Relaxed structures: I41/amd Sn(110) on P-6m2 LiPd(10-11)

3 cells of Sn(110) on 3 of LiPd(10-11), with [1-1-3] along [1-10-1]; the film is strained by +0.3% and −0.2% in the plane and +0.1% along its normal. The learned potential PET-MAD placed the film on the substrate, for up to three pairs of terminations. DFT then relaxed up to 6 Å on each side of the interface, with the rest of the substrate held and the rest of the film rigid, and the same atoms of each slab alone.

The interface (Li18Pd18Sn18), relaxed in r2SCAN+rVV10:
54
Lattice="-4.1403 -4.7697 0 4.1403 -4.7697 0 0 0 35.84" pbc="T T F"
Li -1.376 -6.146 6.526
Li 1.384 -6.146 6.526
Pd -2.754 -3.914 6.529
Pd 0.006 -3.914 6.529
Pd 2.766 -3.914 6.529
Li 0.004 -1.377 6.526
Pd 0.003 -7.419 8.495
Pd -1.377 -2.649 8.495
Pd 1.383 -2.649 8.495
Li -2.762 -4.889 8.76
Li -0.002 -4.889 8.76
Li 2.759 -4.889 8.76
Pd -1.379 -6.212 10.54
Pd 1.382 -6.212 10.54
Pd 0.001 -1.442 10.54
Li -0.001 -8.401 10.842
Li -1.381 -3.632 10.842
Li 1.379 -3.631 10.842
Pd -2.76 -4.981 12.588
Pd 0.007 -4.978 12.586
Pd 2.757 -4.982 12.59
Li -1.39 -7.174 12.916
Li 1.382 -7.163 12.913
Li 0.017 -2.394 12.925
Pd -0.01 -8.529 14.624
Pd -1.362 -3.752 14.611
Pd 1.384 -3.768 14.685
Li 2.763 -5.954 15
Li -2.727 -5.943 15.005
Li -0.004 -5.944 14.957
Pd 1.369 -7.345 16.633
Pd -1.348 -7.362 16.787
Pd 0.042 -2.523 16.802
Li -0.015 -9.492 17.046
Li -1.276 -4.626 16.991
Li 1.317 -4.841 17.192
Sn -2.512 -6.079 18.818
Sn -1.612 -2.263 18.955
Sn 2.77 -3.953 19.353
Sn 0.166 -4.545 20.799
Sn 0.446 -7.53 21.246
Sn 0.281 -1.435 21.414
Sn -1.719 -3.909 23.125
Sn 2.205 -5.308 23.159
Sn -1.716 -7.056 23.264
Sn 0.276 -6.173 25.26
Sn -3.864 -4.583 25.26
Sn 0.277 -2.994 25.26
Sn -1.792 -5.388 27.386
Sn 2.348 -3.798 27.386
Sn -1.792 -2.208 27.386
Sn 0.277 -7.766 29.365
Sn 0.277 -4.586 29.365
Sn 0.277 -1.406 29.365

The strained slab of I41/amd Sn(110) alone (Sn18), relaxed in r2SCAN+rVV10:
18
Lattice="-4.1403 -4.7697 0 4.1403 -4.7697 0 0 0 24" pbc="T T F"
Sn -1.492 -2.749 6.848
Sn -1.491 -5.929 6.852
Sn 2.649 -4.339 6.851
Sn 0.38 -7.647 8.789
Sn 0.378 -4.466 8.789
Sn 0.378 -1.287 8.789
Sn -1.732 -7.259 10.956
Sn 2.408 -5.669 10.956
Sn -1.732 -4.08 10.956
Sn 0.208 -9.252 13.012
Sn 0.208 -6.072 13.012
Sn 0.208 -2.892 13.012
Sn 2.28 -6.876 15.138
Sn -1.861 -5.286 15.138
Sn 2.28 -3.696 15.138
Sn 0.209 -7.664 17.117
Sn 0.209 -4.484 17.117
Sn 0.209 -1.305 17.117
